Relaxed surfaces of Ni2GeSi (Pmn21)

Miller indices refer to the conventional cell with roughly a = 3.4 Å, b = 5.2 Å, c = 5.7 Å. A slab's termination, or an adsorbate's site, needn't be the most stable one. Unless it was free, the lattice is the bulk crystal's, which may come from another functional.

A (101) slab (6 Ge, 12 Ni and 6 Si atoms), relaxed in RPBE with the first 12 atoms held:
24
Lattice="5.3739 0 0 0 6.7133 0 0 0 21.8282" pbc="T T F"
Si 3.096 0.987 5.927
Si 2.278 4.344 5.927
Ni 1.401 2.33 6.655
Ni 3.973 5.687 6.655
Ni 3.905 2.992 6.882
Ni 1.469 6.349 6.882
Ge 5.051 0.999 7.645
Ge 0.323 4.356 7.645
Si 2.333 2.804 8.682
Si 3.041 6.161 8.682
Ni 1.38 0.809 9.487
Ni 3.994 4.165 9.487
Ni 3.908 1.406 9.798
Ni 1.466 4.763 9.798
Ge 0.306 2.77 10.57
Ge 5.068 6.127 10.57
Si 2.331 1.259 11.677
Si 3.043 4.616 11.677
Ni 4.045 2.621 12.361
Ni 1.329 5.978 12.361
Ni 1.377 3.292 12.583
Ni 3.997 6.649 12.583
Ge 0.395 1.274 13.51
Ge 4.979 4.63 13.51

A (101) slab with H added as an adsorbate (12 Ge, 1 H, 24 Ni and 12 Si atoms), relaxed in RPBE with the first 24 atoms held:
49
Lattice="5.3739 6.7133 0 -5.3739 6.7133 0 0 0 21.8282" pbc="T T F"
Ge 0.399 1.246 5.769
Ge -0.399 4.602 5.769
Ge 0.399 7.959 5.769
Ge -0.399 11.316 5.769
Ni 1.392 3.269 6.67
Ni -1.392 6.626 6.67
Ni 3.982 6.626 6.67
Ni 1.392 9.982 6.67
Ni -1.329 2.597 6.925
Ni -4.045 5.953 6.925
Ni 1.329 5.953 6.925
Ni -1.329 9.31 6.925
Si -2.334 4.589 7.623
Si 3.04 4.589 7.623
Si -3.04 7.946 7.623
Si 2.334 7.946 7.623
Ge 0.345 2.768 8.682
Ge -0.345 6.125 8.682
Ge 0.345 9.481 8.682
Ge -0.345 12.838 8.682
Ni 1.45 4.774 9.481
Ni -1.45 8.131 9.481
Ni 3.924 8.131 9.481
Ni 1.45 11.487 9.481
Ni -1.369 4.178 9.79
Ni -4.002 7.531 9.794
Ni 1.365 7.541 9.791
Ni -1.365 10.891 9.779
Si -3.006 9.516 10.545
Si -2.359 6.154 10.571
Si 3.012 6.165 10.557
Si 2.371 9.521 10.579
Ge -0.346 0.953 11.662
Ge 0.348 4.324 11.699
Ge -0.338 7.705 11.669
Ge 0.305 11.032 11.669
Ni -1.456 2.964 12.409
Ni -3.907 6.319 12.382
Ni 1.461 6.334 12.358
Ni -1.501 9.684 12.427
Ni 1.407 2.287 12.543
Ni -1.403 5.669 12.602
Ni 3.944 5.662 12.592
Ni 1.416 9.021 12.606
Si -3.084 4.319 13.33
Si 3.076 7.65 13.349
Si -2.294 7.682 13.341
Si 2.286 4.338 13.447
H 1.863 4.321 14.893

A (101) slab with H added as an adsorbate (12 Ge, 1 H, 24 Ni and 12 Si atoms), relaxed in RPBE with the first 24 atoms held:
49
Lattice="5.3739 6.7133 0 -5.3739 6.7133 0 0 0 21.8282" pbc="T T F"
Si -3.096 4.344 5.927
Si 2.278 4.344 5.927
Si -2.278 7.7 5.927
Si 3.096 7.7 5.927
Ni 1.401 2.33 6.655
Ni -1.401 5.687 6.655
Ni 3.973 5.687 6.655
Ni 1.401 9.044 6.655
Ni -1.469 2.992 6.882
Ni -3.905 6.349 6.882
Ni 1.469 6.349 6.882
Ni -1.469 9.706 6.882
Ge -0.323 0.999 7.645
Ge 0.323 4.356 7.645
Ge -0.323 7.713 7.645
Ge 0.323 11.069 7.645
Si -2.333 6.161 8.682
Si 3.041 6.161 8.682
Si -3.041 9.517 8.682
Si 2.333 9.517 8.682
Ni -1.38 4.165 9.487
Ni -3.994 7.522 9.487
Ni 1.38 7.522 9.487
Ni -1.38 10.879 9.487
Ni 1.464 4.758 9.799
Ni -1.473 8.109 9.806
Ni 3.908 8.118 9.799
Ni 1.468 11.474 9.793
Ge -0.3 12.846 10.546
Ge 0.305 2.77 10.572
Ge -0.3 6.119 10.578
Ge 0.306 9.472 10.557
Si -2.351 4.622 11.684
Si 3.053 4.609 11.707
Si -3.064 7.958 11.691
Si 2.308 7.973 11.68
Ni -1.348 2.621 12.344
Ni -1.335 9.318 12.35
Ni -4.077 5.975 12.404
Ni 1.334 5.968 12.371
Ni 3.999 6.652 12.544
Ni 1.376 3.285 12.587
Ni -1.386 6.642 12.582
Ni 1.369 9.987 12.581
Ge 0.371 1.275 13.51
Ge -0.397 4.623 13.506
Ge 0.379 7.984 13.516
Ge -0.373 11.306 13.517
H -0.84 11.351 15.007

A (101) slab with S added as an adsorbate (12 Ge, 24 Ni, 1 S and 12 Si atoms), relaxed in RPBE with the first 24 atoms held:
49
Lattice="5.3739 6.7133 0 -5.3739 6.7133 0 0 0 21.8282" pbc="T T F"
Ge 0.399 1.246 5.769
Ge -0.399 4.602 5.769
Ge 0.399 7.959 5.769
Ge -0.399 11.316 5.769
Ni 1.392 3.269 6.67
Ni -1.392 6.626 6.67
Ni 3.982 6.626 6.67
Ni 1.392 9.982 6.67
Ni -1.329 2.597 6.925
Ni -4.045 5.953 6.925
Ni 1.329 5.953 6.925
Ni -1.329 9.31 6.925
Si -2.334 4.589 7.623
Si 3.04 4.589 7.623
Si -3.04 7.946 7.623
Si 2.334 7.946 7.623
Ge 0.345 2.768 8.682
Ge -0.345 6.125 8.682
Ge 0.345 9.481 8.682
Ge -0.345 12.838 8.682
Ni 1.45 4.774 9.481
Ni -1.45 8.131 9.481
Ni 3.924 8.131 9.481
Ni 1.45 11.487 9.481
Ni -1.381 4.151 9.784
Ni 1.372 7.519 9.756
Ni -4.011 7.555 9.765
Ni -1.377 10.874 9.758
Si -2.334 6.169 10.485
Si 3.015 6.148 10.559
Si -2.98 9.512 10.615
Si 2.333 9.49 10.6
Ge 0.364 4.268 11.645
Ge -0.35 1.006 11.653
Ge -0.303 7.728 11.692
Ge 0.275 10.99 11.68
Ni -3.938 6.295 12.157
Ni -1.514 2.985 12.4
Ni 1.468 6.321 12.358
Ni -1.335 5.653 12.47
Ni 1.424 2.291 12.64
Ni 3.949 5.659 12.6
Ni -1.461 9.62 12.575
Ni 1.406 9.095 12.721
Si 3.073 7.679 13.328
Si 2.27 4.322 13.368
Si -3.057 4.501 13.379
Si -2.403 7.511 13.37
S -1.956 5.912 14.867

A (101) slab with S added as an adsorbate (12 Ge, 24 Ni, 1 S and 12 Si atoms), relaxed in RPBE with the first 24 atoms held:
49
Lattice="5.3739 6.7133 0 -5.3739 6.7133 0 0 0 21.8282" pbc="T T F"
Ge 0.399 1.246 5.769
Ge -0.399 4.602 5.769
Ge 0.399 7.959 5.769
Ge -0.399 11.316 5.769
Ni 1.392 3.269 6.67
Ni -1.392 6.626 6.67
Ni 3.982 6.626 6.67
Ni 1.392 9.982 6.67
Ni -1.329 2.597 6.925
Ni -4.045 5.953 6.925
Ni 1.329 5.953 6.925
Ni -1.329 9.31 6.925
Si -2.334 4.589 7.623
Si 3.04 4.589 7.623
Si -3.04 7.946 7.623
Si 2.334 7.946 7.623
Ge 0.345 2.768 8.682
Ge -0.345 6.125 8.682
Ge 0.345 9.481 8.682
Ge -0.345 12.838 8.682
Ni 1.45 4.774 9.481
Ni -1.45 8.131 9.481
Ni 3.924 8.131 9.481
Ni 1.45 11.487 9.481
Ni -1.369 4.176 9.768
Ni -4.001 7.514 9.762
Ni 1.38 7.526 9.77
Ni -1.383 10.886 9.778
Si -2.354 6.153 10.565
Si 3.013 6.158 10.582
Si -3.032 9.499 10.597
Si 2.361 9.519 10.558
Ge -0.294 7.688 11.643
Ge 0.318 11.063 11.648
Ge -0.311 0.973 11.674
Ge 0.354 4.342 11.657
Ni -1.467 2.985 12.347
Ni -1.459 9.687 12.343
Ni -3.89 6.329 12.391
Ni 1.474 6.318 12.43
Ni -1.398 5.68 12.597
Ni 3.961 5.678 12.631
Ni 1.417 9.034 12.594
Ni 1.389 2.328 12.677
Si -3.08 4.324 13.32
Si -2.265 7.708 13.299
Si 3.095 7.692 13.317
Si 2.347 4.331 13.472
S 1.361 3.308 14.975

A (101) slab with S added as an adsorbate (12 Ge, 24 Ni, 1 S and 12 Si atoms), relaxed in RPBE with the first 24 atoms held:
49
Lattice="5.3739 6.7133 0 -5.3739 6.7133 0 0 0 21.8282" pbc="T T F"
Ge 0.399 1.246 5.769
Ge -0.399 4.602 5.769
Ge 0.399 7.959 5.769
Ge -0.399 11.316 5.769
Ni 1.392 3.269 6.67
Ni -1.392 6.626 6.67
Ni 3.982 6.626 6.67
Ni 1.392 9.982 6.67
Ni -1.329 2.597 6.925
Ni -4.045 5.953 6.925
Ni 1.329 5.953 6.925
Ni -1.329 9.31 6.925
Si -2.334 4.589 7.623
Si 3.04 4.589 7.623
Si -3.04 7.946 7.623
Si 2.334 7.946 7.623
Ge 0.345 2.768 8.682
Ge -0.345 6.125 8.682
Ge 0.345 9.481 8.682
Ge -0.345 12.838 8.682
Ni 1.45 4.774 9.481
Ni -1.45 8.131 9.481
Ni 3.924 8.131 9.481
Ni 1.45 11.487 9.481
Ni -1.387 4.176 9.759
Ni 1.369 7.533 9.808
Ni -4.001 7.551 9.794
Ni -1.38 10.885 9.775
Si 3.008 6.141 10.623
Si -2.369 6.167 10.568
Si -2.972 9.518 10.638
Si 2.365 9.511 10.571
Ge 0.293 4.349 11.63
Ge 0.301 11.079 11.591
Ge -0.335 1.015 11.661
Ge -0.362 7.714 11.683
Ni -1.502 3.001 12.404
Ni 1.422 6.321 12.43
Ni -3.934 6.352 12.373
Ni 1.378 2.363 12.629
Ni -1.441 5.691 12.604
Ni 1.364 9.069 12.59
Ni -1.427 9.722 12.56
Ni 3.991 5.718 12.691
Si -3.135 4.36 13.344
Si 3.023 7.711 13.292
Si -2.344 7.704 13.36
Si 2.149 4.36 13.56
S -1.303 11.038 14.528
